Relaxed structures from a DFT study of Co substituting for Si at the coincidence interface of B20 CoSi(001) with N-terminated TiN(111)

They can include metastable forms and reference structures, such as a clean host or a free molecule. Learned potentials proposed many of the starting structures, and made any amorphous part.

A periodic cell (Co73N60Si71Ti45, net moment 12.8 μB), relaxed in r2SCAN with the first 54 atoms held:
249
Lattice="8.7644 0 0 -4.3822 13.1466 0 0.7467 -0.1852 22.2947" pbc="T T T"
Ti 0.09 1.75 17.892
Ti 5.977 6.956 17.897
Ti 0.124 12.297 17.925
Ti 6.015 1.684 18.019
Ti 1.597 4.384 18.033
Ti 4.493 4.379 17.973
Ti 3.064 6.923 18.027
Ti 3.074 1.722 18.06
Ti 7.395 4.309 18.058
Ti 0.034 7.047 18.051
Ti 1.582 9.596 18.06
Ti 4.477 9.56 18.067
Ti -1.312 9.662 18.142
Ti -2.784 12.291 18.069
Ti 3.059 12.15 18.187
N 5.948 5.239 18.941
N 3.077 0.031 19.008
N 5.958 -0.015 18.958
N 1.532 2.603 18.969
N 4.574 2.638 19.04
N 7.462 2.602 19.043
N 3.011 5.203 19.038
N 0.084 5.272 19.012
N 8.906 0.105 19.114
N 4.559 7.703 19.064
N -1.406 7.953 19.092
N 0.186 10.664 19.104
N 1.567 7.877 19.211
N 3.033 10.432 19.178
N -2.846 10.471 19.238
Co 2.188 0.262 20.638
Si 5.327 7.133 20.629
Co -2.133 9.058 20.647
Co 2.132 9.245 20.639
Co 6.234 0.248 20.744
Si 5.294 2.733 20.652
Si 1.304 2.799 20.677
Si 0.887 11.247 20.675
Si -0.209 4.94 20.756
Co 2.172 4.979 20.778
Co 6.237 5.01 20.767
Si 1.281 7.085 20.806
Si -3.098 11.272 20.809
Si 8.546 0.301 20.894
Co 7.627 2.656 21.034
Co 3.392 11.308 21.538
Si 4.17 0.264 21.617
Si -0.113 9.065 21.648
Si 4.188 4.735 21.657
Co -0.956 6.961 21.7
Si 4.215 9.076 21.666
Co 3.294 2.582 21.787
Co 3.347 6.999 21.851
Co -1.056 11.274 21.852
Co 0.253 1.785 0.317
Co 4.796 1.883 0.523
Si 5.742 4.08 0.539
Si 1.203 4.105 0.64
Co 0.384 6.205 0.641
Co 0.425 10.617 0.65
Co 4.774 10.565 0.648
Si 1.295 12.832 0.621
Si -3.166 12.876 0.645
Co 4.79 6.241 0.698
Si 5.678 8.444 0.673
Si 1.267 8.502 0.722
Si 6.988 1.884 1.3
Si 2.641 1.855 1.492
Si -1.722 6.221 1.469
Si 2.624 10.691 1.493
Co -0.881 3.978 1.572
Co 3.557 4.013 1.56
Si 2.648 6.25 1.567
Co -0.852 8.387 1.584
Co 3.542 8.422 1.606
Si -1.72 10.632 1.579
Co -0.854 12.799 1.569
Co 3.507 12.796 1.553
Co 1.288 0.575 2.805
Co 5.694 0.577 2.781
Si 0.423 2.677 2.832
Si 4.838 2.678 2.823
Co 1.298 4.923 2.817
Co 5.7 4.918 2.785
Co 5.679 9.331 2.842
Si 0.444 7.075 2.89
Si 4.834 7.074 2.896
Co 1.307 9.344 2.851
Si 0.445 11.485 2.889
Si 4.812 11.483 2.887
Si 3.446 0.513 3.69
Si 7.809 0.528 3.663
Co 2.566 2.742 3.711
Co 6.939 2.754 3.709
Si -0.935 4.889 3.679
Si 3.447 4.877 3.695
Co -1.808 7.135 3.741
Si -0.935 9.28 3.711
Si 3.433 9.299 3.72
Co 2.572 11.53 3.749
Co 2.575 7.134 3.756
Co -1.806 11.522 3.762
Co 0.37 1.839 4.992
Co 4.759 1.835 4.995
Si 1.248 4.075 5.041
Si 5.611 4.055 5.044
Co 0.375 6.227 5.021
Co 4.747 6.21 5.015
Co 0.364 10.611 5.036
Co 4.744 10.619 5.043
Si 1.245 8.472 5.073
Si 5.624 8.466 5.066
Si -3.141 12.846 5.058
Si 1.236 12.839 5.073
Si 2.627 1.88 5.866
Si 6.987 1.876 5.863
Co -0.912 4.023 5.901
Co 3.477 4.023 5.944
Si -1.766 6.274 5.859
Si 2.614 6.281 5.897
Co 3.461 8.428 5.948
Si -1.746 10.677 5.924
Si 2.596 10.684 5.917
Co 3.463 12.788 5.94
Co -0.897 8.44 5.957
Co -0.888 12.786 5.956
Co 1.322 0.567 7.175
Co 5.669 0.569 7.187
Si 0.442 2.726 7.174
Co 5.673 4.941 7.154
Co 1.301 4.97 7.175
Si 4.782 7.102 7.207
Co 5.711 9.347 7.18
Co 1.276 9.385 7.183
Si 4.816 11.51 7.243
Si 4.774 2.668 7.288
Si 0.419 7.134 7.263
Si 0.389 11.48 7.438
Si -0.971 4.879 8.037
Co -1.857 7.131 8.041
Si 3.469 0.519 8.129
Si 7.757 0.478 8.097
Co 2.573 2.739 8.12
Co 6.919 2.774 8.117
Si 3.355 9.252 8.111
Si 3.368 4.898 8.159
Co 2.487 7.182 8.187
Si -0.876 9.28 8.185
Co -1.802 11.467 8.206
Co 2.424 11.575 8.405
Co 0.352 1.871 9.184
Co 4.752 6.227 9.237
Co 4.7 10.595 9.236
Co 0.265 6.195 9.288
Si 5.614 4.114 9.39
Si 1.288 4.151 9.407
Si 5.586 8.468 9.39
Si -3.165 12.895 9.413
Co 4.811 1.827 9.554
Co 0.337 10.492 9.95
Si 1.203 8.189 10.144
Si 7.099 1.869 10.244
Co -1.112 8.192 10.241
Si 1.214 12.85 10.18
Co 3.593 8.196 10.339
Co -1.102 12.878 10.283
Si 2.31 1.875 10.351
Co 3.575 3.871 10.425
Co -0.749 4.053 10.371
Co 2.491 6.021 10.37
Si 6.775 6.047 10.379
Si -2.053 10.445 10.377
Si 2.739 10.406 10.365
Co 3.617 12.887 10.394
N 7.386 2.628 11.829
N 1.651 2.461 11.927
N 4.514 2.658 11.883
N 3.075 5.157 11.913
N 1.649 7.84 11.88
N 8.92 -0.072 12.047
N 0.095 5.168 11.982
N 6.067 5.425 11.954
N 4.513 7.942 12.003
N -2.73 10.497 12.007
N 0.182 10.517 12.013
N 1.602 13.011 11.95
N 3.053 -0.023 12.088
N -1.319 7.868 12.078
N 3.016 10.514 12.067
Ti 4.528 0.944 12.887
Ti 0.169 3.479 12.892
Ti 4.523 6.191 12.882
Ti 0.143 8.787 12.915
Ti 7.458 0.831 12.965
Ti 3.071 3.483 13.014
Ti 5.956 3.536 13.001
Ti 1.574 6.06 12.969
Ti -1.269 11.416 13.01
Ti 4.544 11.395 13.024
Ti 1.592 0.817 13.097
Ti -1.281 6.156 13.136
Ti 3.075 8.736 13.065
Ti 5.991 8.747 13.056
Ti 1.575 11.359 13.153
N 5.971 1.748 14.23
N 4.518 4.39 14.249
N 0.117 1.72 14.286
N 3.079 1.731 14.296
N 1.584 4.329 14.262
N 7.446 4.346 14.264
N 0.167 6.998 14.317
N 3.042 6.985 14.272
N 5.967 7.012 14.311
N -1.306 9.627 14.339
N 4.517 9.633 14.334
N -2.789 12.222 14.342
N 0.136 12.249 14.346
N 3.067 12.247 14.32
N 1.586 9.605 14.351
Ti 7.433 2.64 15.443
Ti 3.062 -0.014 15.514
Ti 5.994 0.025 15.492
Ti 1.594 2.604 15.492
Ti 4.524 2.598 15.492
Ti 0.13 5.207 15.529
Ti 3.065 5.251 15.462
Ti 5.961 5.261 15.48
Ti -1.303 7.909 15.54
Ti 1.582 7.876 15.536
Ti 4.498 7.861 15.535
Ti 8.876 -0.06 15.566
Ti -2.79 10.488 15.571
Ti 0.13 10.475 15.561
Ti 3.072 10.49 15.59
N 1.601 0.857 16.735
N 4.514 0.897 16.717
N 7.43 0.861 16.699
N 0.119 3.497 16.691
N 3.041 3.486 16.704
N 5.979 3.49 16.677
N -1.314 6.125 16.705
N 1.574 6.121 16.735
N 4.489 6.098 16.711
N 3.043 8.722 16.799
N 0.119 8.773 16.798
N 5.977 8.769 16.764
N -1.347 11.38 16.765
N 1.619 11.379 16.752
N 4.51 11.36 16.822

A periodic cell (Co73N60Si71Ti45, net moment 11.4 μB), relaxed in r2SCAN with the first 54 atoms held:
249
Lattice="8.7644 0 0 -4.3822 13.1466 0 0.7467 -0.1852 22.2947" pbc="T T T"
Ti 0.09 1.75 17.892
Ti 5.977 6.956 17.897
Ti 0.124 12.297 17.925
Ti 6.015 1.684 18.019
Ti 1.597 4.384 18.033
Ti 4.493 4.379 17.973
Ti 3.064 6.923 18.027
Ti 3.074 1.722 18.06
Ti 7.395 4.309 18.058
Ti 0.034 7.047 18.051
Ti 1.582 9.596 18.06
Ti 4.477 9.56 18.067
Ti -1.312 9.662 18.142
Ti -2.784 12.291 18.069
Ti 3.059 12.15 18.187
N 5.948 5.239 18.941
N 3.077 0.031 19.008
N 5.958 -0.015 18.958
N 1.532 2.603 18.969
N 4.574 2.638 19.04
N 7.462 2.602 19.043
N 3.011 5.203 19.038
N 0.084 5.272 19.012
N 8.906 0.105 19.114
N 4.559 7.703 19.064
N -1.406 7.953 19.092
N 0.186 10.664 19.104
N 1.567 7.877 19.211
N 3.033 10.432 19.178
N -2.846 10.471 19.238
Co 2.188 0.262 20.638
Si 5.327 7.133 20.629
Co -2.133 9.058 20.647
Co 2.132 9.245 20.639
Co 6.234 0.248 20.744
Si 5.294 2.733 20.652
Si 1.304 2.799 20.677
Si 0.887 11.247 20.675
Si -0.209 4.94 20.756
Co 2.172 4.979 20.778
Co 6.237 5.01 20.767
Si 1.281 7.085 20.806
Si -3.098 11.272 20.809
Si 8.546 0.301 20.894
Co 7.627 2.656 21.034
Co 3.392 11.308 21.538
Si 4.17 0.264 21.617
Si -0.113 9.065 21.648
Si 4.188 4.735 21.657
Co -0.956 6.961 21.7
Si 4.215 9.076 21.666
Co 3.294 2.582 21.787
Co 3.347 6.999 21.851
Co -1.056 11.274 21.852
Co 0.256 1.782 0.315
Co 4.802 1.88 0.521
Si 5.748 4.076 0.538
Si 1.207 4.101 0.64
Co 0.389 6.2 0.641
Co 0.429 10.614 0.648
Co 4.779 10.561 0.646
Si 1.298 12.829 0.62
Si -3.162 12.873 0.644
Co 4.796 6.235 0.697
Si 5.682 8.441 0.671
Si 1.271 8.499 0.721
Si 6.993 1.877 1.3
Si 2.648 1.849 1.491
Si -1.715 6.214 1.467
Si 2.628 10.685 1.492
Co -0.873 3.969 1.573
Co 3.566 4.005 1.558
Si 2.654 6.244 1.564
Co -0.845 8.38 1.583
Co 3.549 8.415 1.605
Si -1.712 10.625 1.577
Co -0.848 12.793 1.569
Co 3.513 12.79 1.552
Co 1.301 0.566 2.805
Co 5.703 0.567 2.783
Si 0.436 2.668 2.831
Si 4.849 2.668 2.825
Co 1.31 4.912 2.817
Co 5.715 4.907 2.784
Co 5.69 9.323 2.84
Si 0.455 7.064 2.89
Si 4.847 7.067 2.891
Co 1.316 9.334 2.851
Si 0.453 11.476 2.888
Si 4.822 11.475 2.884
Si 3.459 0.501 3.691
Si 7.819 0.516 3.662
Co 2.581 2.731 3.717
Co 6.954 2.74 3.71
Si -0.921 4.876 3.682
Si 3.46 4.863 3.687
Co -1.791 7.123 3.74
Si -0.923 9.268 3.711
Si 3.442 9.289 3.715
Co 2.58 11.52 3.746
Co 2.588 7.12 3.754
Co -1.794 11.51 3.763
Co 0.386 1.823 4.984
Co 4.77 1.818 5.003
Si 5.635 4.037 5.038
Si 1.263 4.059 5.049
Co 0.399 6.203 5.025
Co 4.754 6.192 5.002
Co 0.374 10.596 5.037
Co 4.757 10.605 5.035
Si 1.26 8.454 5.071
Si 5.644 8.457 5.059
Si -3.132 12.829 5.055
Si 1.247 12.826 5.076
Si 2.64 1.849 5.868
Si 7.005 1.85 5.859
Co -0.887 4.022 5.924
Co 3.51 3.978 5.943
Si -1.73 6.266 5.858
Si 2.636 6.264 5.897
Co 3.478 8.426 5.931
Si -1.735 10.659 5.923
Si 2.606 10.668 5.912
Co 3.475 12.766 5.932
Co -0.872 8.422 5.961
Co -0.877 12.767 5.959
Co 5.698 4.958 7.104
Co 1.327 0.537 7.177
Co 5.661 0.544 7.195
Si 0.455 2.697 7.162
Co 1.347 4.944 7.192
Si 4.813 7.108 7.173
Co 5.73 9.327 7.178
Co 1.291 9.366 7.176
Si 4.814 11.482 7.242
Si 0.446 7.106 7.287
Si 4.815 2.672 7.379
Si 0.395 11.454 7.444
Co 6.984 2.732 8.038
Co -1.814 7.12 8.047
Si 3.466 0.483 8.137
Si 7.747 0.452 8.096
Co 2.573 2.703 8.116
Si 3.492 4.792 8.112
Si -1.013 4.874 8.142
Co 2.526 7.146 8.144
Si 3.361 9.228 8.109
Si -0.854 9.264 8.197
Co -1.804 11.441 8.198
Co 2.415 11.551 8.434
Co 0.34 1.844 9.179
Co 4.743 6.237 9.171
Co 4.697 10.569 9.238
Co 0.404 6.168 9.337
Si 1.29 4.076 9.397
Si 5.587 8.442 9.394
Si -3.204 12.847 9.416
Co 5.737 4.051 9.46
Co 4.718 1.775 9.619
Co 0.315 10.484 9.978
Si 7.049 1.958 10.225
Si 1.188 12.825 10.175
Si 2.263 1.789 10.347
Si 2.694 6.037 10.251
Si 6.716 6.044 10.305
Co -1.11 8.16 10.251
Si 1.195 8.189 10.262
Co 3.579 8.165 10.3
Co -1.136 12.815 10.285
Co 3.425 3.845 10.417
Si 2.719 10.337 10.369
Si -2.061 10.434 10.384
Co 3.574 12.915 10.409
Co -0.636 4.09 10.535
N 7.41 2.631 11.842
N 4.504 2.675 11.83
N 3.025 5.264 11.848
N 1.671 2.474 11.913
N 6.049 5.384 11.883
N 1.611 13.018 11.934
N 8.914 -0.062 12.047
N 0.13 5.176 12.001
N 1.571 7.859 11.998
N 4.483 7.926 11.992
N -2.746 10.494 12.009
N 0.172 10.524 12.024
N 3.051 -0.014 12.083
N -1.336 7.886 12.089
N 3.008 10.533 12.065
Ti 4.528 0.963 12.87
Ti 0.18 3.468 12.943
Ti 7.46 0.845 12.96
Ti 3.066 3.497 13.02
Ti 5.945 3.543 12.975
Ti 1.544 6.091 13.031
Ti 4.538 6.196 12.969
Ti 3.068 8.74 13.024
Ti 0.109 8.812 12.975
Ti -1.283 11.429 13.001
Ti 4.536 11.4 13.03
Ti 1.593 0.829 13.094
Ti -1.288 6.153 13.074
Ti 5.967 8.746 13.056
Ti 1.567 11.372 13.155
N 5.969 1.755 14.22
N 4.512 4.402 14.228
N 0.117 1.725 14.288
N 3.082 1.746 14.279
N 1.588 4.34 14.27
N 7.439 4.354 14.258
N 0.142 6.995 14.331
N 3.037 6.998 14.288
N 5.966 7.014 14.3
N -1.325 9.639 14.35
N 4.503 9.634 14.334
N -2.794 12.23 14.341
N 0.13 12.257 14.343
N 3.061 12.255 14.321
N 1.577 9.618 14.363
Ti 7.427 2.642 15.445
Ti 3.059 0.002 15.506
Ti 5.989 0.032 15.489
Ti 1.594 2.612 15.491
Ti 4.524 2.62 15.474
Ti 0.126 5.212 15.533
Ti 3.063 5.245 15.467
Ti 5.957 5.261 15.466
Ti -1.323 7.894 15.529
Ti 1.585 7.883 15.543
Ti 4.486 7.876 15.538
Ti 8.873 -0.05 15.562
Ti -2.793 10.494 15.576
Ti 0.114 10.489 15.571
Ti 3.063 10.493 15.594
N 1.6 0.861 16.735
N 4.512 0.905 16.712
N 7.427 0.866 16.697
N 0.115 3.498 16.691
N 3.041 3.491 16.706
N 5.978 3.492 16.676
N -1.318 6.125 16.706
N 1.569 6.124 16.736
N 4.49 6.101 16.708
N 3.037 8.724 16.802
N 0.114 8.775 16.795
N 5.972 8.773 16.766
N -1.352 11.388 16.765
N 1.613 11.385 16.751
N 4.505 11.367 16.82

A periodic cell (Co73N60Si71Ti45, net moment 12.6 μB), relaxed in r2SCAN with the first 54 atoms held:
249
Lattice="8.7644 0 0 -4.3822 13.1466 0 0.7467 -0.1852 22.2947" pbc="T T T"
Ti 0.09 1.75 17.892
Ti 5.977 6.956 17.897
Ti 0.124 12.297 17.925
Ti 6.015 1.684 18.019
Ti 1.597 4.384 18.033
Ti 4.493 4.379 17.973
Ti 3.064 6.923 18.027
Ti 3.074 1.722 18.06
Ti 7.395 4.309 18.058
Ti 0.034 7.047 18.051
Ti 1.582 9.596 18.06
Ti 4.477 9.56 18.067
Ti -1.312 9.662 18.142
Ti -2.784 12.291 18.069
Ti 3.059 12.15 18.187
N 5.948 5.239 18.941
N 3.077 0.031 19.008
N 5.958 -0.015 18.958
N 1.532 2.603 18.969
N 4.574 2.638 19.04
N 7.462 2.602 19.043
N 3.011 5.203 19.038
N 0.084 5.272 19.012
N 8.906 0.105 19.114
N 4.559 7.703 19.064
N -1.406 7.953 19.092
N 0.186 10.664 19.104
N 1.567 7.877 19.211
N 3.033 10.432 19.178
N -2.846 10.471 19.238
Co 2.188 0.262 20.638
Si 5.327 7.133 20.629
Co -2.133 9.058 20.647
Co 2.132 9.245 20.639
Co 6.234 0.248 20.744
Si 5.294 2.733 20.652
Si 1.304 2.799 20.677
Si 0.887 11.247 20.675
Si -0.209 4.94 20.756
Co 2.172 4.979 20.778
Co 6.237 5.01 20.767
Si 1.281 7.085 20.806
Si -3.098 11.272 20.809
Si 8.546 0.301 20.894
Co 7.627 2.656 21.034
Co 3.392 11.308 21.538
Si 4.17 0.264 21.617
Si -0.113 9.065 21.648
Si 4.188 4.735 21.657
Co -0.956 6.961 21.7
Si 4.215 9.076 21.666
Co 3.294 2.582 21.787
Co 3.347 6.999 21.851
Co -1.056 11.274 21.852
Co 0.26 1.776 0.314
Co 4.808 1.877 0.514
Si 5.752 4.074 0.533
Si 1.21 4.1 0.635
Co 0.392 6.2 0.639
Co 0.434 10.608 0.65
Co 4.783 10.554 0.648
Si 1.301 12.822 0.62
Si -3.161 12.866 0.644
Co 4.8 6.235 0.693
Si 5.685 8.438 0.674
Si 1.274 8.496 0.725
Si 6.997 1.867 1.296
Si 2.654 1.837 1.484
Si -1.709 6.211 1.464
Si 2.632 10.676 1.496
Co -0.868 3.964 1.561
Co 3.573 4 1.553
Si 2.66 6.242 1.562
Co -0.841 8.376 1.586
Co 3.554 8.411 1.609
Si -1.707 10.616 1.578
Co -0.842 12.78 1.567
Co 3.518 12.777 1.552
Co 1.306 0.548 2.801
Co 5.712 0.55 2.783
Si 0.44 2.653 2.813
Si 4.859 2.656 2.807
Co 1.316 4.907 2.807
Co 5.719 4.902 2.775
Co 5.701 9.312 2.848
Si 0.463 7.061 2.889
Si 4.855 7.061 2.89
Co 1.324 9.325 2.861
Si 0.46 11.46 2.898
Si 4.826 11.458 2.89
Si 3.463 0.481 3.683
Si 7.827 0.496 3.657
Co 2.582 2.712 3.691
Co 6.966 2.723 3.692
Si -0.913 4.867 3.668
Si 3.469 4.859 3.675
Co -1.783 7.114 3.739
Si -0.909 9.254 3.728
Si 3.452 9.274 3.731
Co 2.595 7.118 3.753
Co -1.786 11.486 3.767
Co 2.593 11.495 3.759
Co 0.398 1.803 4.975
Co 4.787 1.8 4.971
Si 1.268 4.045 5.015
Si 5.647 4.026 5.015
Co 0.402 6.198 5.013
Co 4.784 6.185 4.998
Co 4.771 10.584 5.05
Si 1.274 8.443 5.105
Si 5.658 8.438 5.075
Co 0.402 10.576 5.059
Si -3.121 12.806 5.05
Si 1.26 12.8 5.069
Si 2.65 1.834 5.837
Si 7.018 1.841 5.837
Co -0.882 3.99 5.893
Co 3.508 3.974 5.878
Si -1.727 6.245 5.855
Si 2.648 6.244 5.87
Si -1.712 10.633 5.936
Si 2.615 10.635 5.947
Co 3.488 12.745 5.935
Co -0.86 8.389 5.98
Co 3.493 8.405 5.951
Co -0.86 12.742 5.951
Si 0.474 2.684 7.146
Co 1.331 4.919 7.146
Co 5.724 4.89 7.126
Co 1.347 0.52 7.158
Co 5.706 0.542 7.173
Si 4.812 2.634 7.235
Si 4.832 7.06 7.185
Co 5.761 9.3 7.195
Si 4.843 11.459 7.244
Si 0.463 7.086 7.308
Co 1.306 9.323 7.272
Si 0.415 11.445 7.455
Si 3.442 4.811 8.018
Si -0.914 4.861 8.041
Si 7.78 0.431 8.086
Si 3.493 0.494 8.096
Co 2.615 2.697 8.079
Co 6.946 2.736 8.084
Co -1.799 7.053 8.06
Co 2.574 7.068 8.123
Si -0.828 9.207 8.235
Si 3.374 9.175 8.159
Co -1.764 11.444 8.244
Co 2.444 11.541 8.432
Co 0.363 1.836 9.156
Co 4.758 6.115 9.188
Co 4.73 10.547 9.229
Si 1.316 4.039 9.367
Si 5.651 4.054 9.37
Co 0.428 6.108 9.366
Si 5.612 8.378 9.376
Si -3.136 12.884 9.397
Co 4.849 1.797 9.464
Co 1.271 8.353 10.014
Co 0.229 10.582 9.975
Si 7.125 1.851 10.235
Si 1.254 12.871 10.191
Co -0.747 4.034 10.301
Si 2.665 6.071 10.261
Co -1.12 8.116 10.279
Co 3.66 8.132 10.321
Co -1.066 12.943 10.282
Si 2.295 1.886 10.355
Co 3.567 3.88 10.379
Si 6.72 5.969 10.41
Si 2.769 10.341 10.366
Si -2.09 10.368 10.385
Co 3.655 12.864 10.387
N 7.371 2.635 11.82
N 3.024 5.263 11.836
N 1.637 2.48 11.929
N 4.488 2.699 11.893
N 1.6 7.86 11.94
N 0.069 5.197 11.966
N 6.017 5.422 11.987
N 4.504 7.938 12.015
N -2.731 10.505 12.009
N 0.165 10.555 12.001
N 1.58 13.038 11.971
N 8.915 -0.062 12.051
N 3.049 -0.012 12.09
N -1.343 7.887 12.093
N 3.009 10.546 12.064
Ti 4.509 0.97 12.899
Ti 0.149 3.511 12.878
Ti 0.153 8.807 12.879
Ti 7.448 0.848 12.961
Ti 3.045 3.521 12.993
Ti 5.933 3.567 12.981
Ti 1.531 6.131 12.988
Ti 4.522 6.215 12.989
Ti 3.044 8.736 13.002
Ti -1.279 11.428 13.029
Ti 4.532 11.409 13.034
Ti 1.578 0.84 13.104
Ti -1.3 6.171 13.125
Ti 5.97 8.756 13.077
Ti 1.563 11.383 13.147
N 5.963 1.761 14.233
N 1.569 4.352 14.25
N 4.497 4.409 14.24
N 0.107 1.735 14.282
N 3.067 1.758 14.287
N 7.434 4.357 14.262
N 0.146 7.012 14.322
N 3.024 7.008 14.288
N 5.958 7.029 14.322
N -1.316 9.647 14.348
N 4.503 9.644 14.341
N -2.796 12.236 14.344
N 3.06 12.262 14.321
N 1.574 9.623 14.35
N 0.129 12.265 14.351
Ti 7.426 2.648 15.44
Ti 3.053 0.003 15.515
Ti 5.987 0.03 15.496
Ti 1.583 2.616 15.487
Ti 4.511 2.626 15.481
Ti 0.123 5.213 15.531
Ti 3.043 5.254 15.467
Ti 5.953 5.269 15.485
Ti -1.317 7.916 15.531
Ti 1.577 7.888 15.53
Ti 4.48 7.885 15.543
Ti 8.872 -0.051 15.566
Ti -2.796 10.508 15.581
Ti 0.114 10.488 15.563
Ti 3.064 10.499 15.587
N 1.597 0.866 16.735
N 4.511 0.908 16.715
N 7.425 0.87 16.697
N 0.111 3.504 16.69
N 3.034 3.496 16.704
N 5.974 3.496 16.677
N -1.319 6.132 16.706
N 1.564 6.13 16.736
N 4.482 6.106 16.71
N 3.034 8.73 16.801
N 0.114 8.781 16.797
N 5.97 8.776 16.765
N -1.351 11.389 16.766
N 1.613 11.386 16.75
N 4.502 11.367 16.823
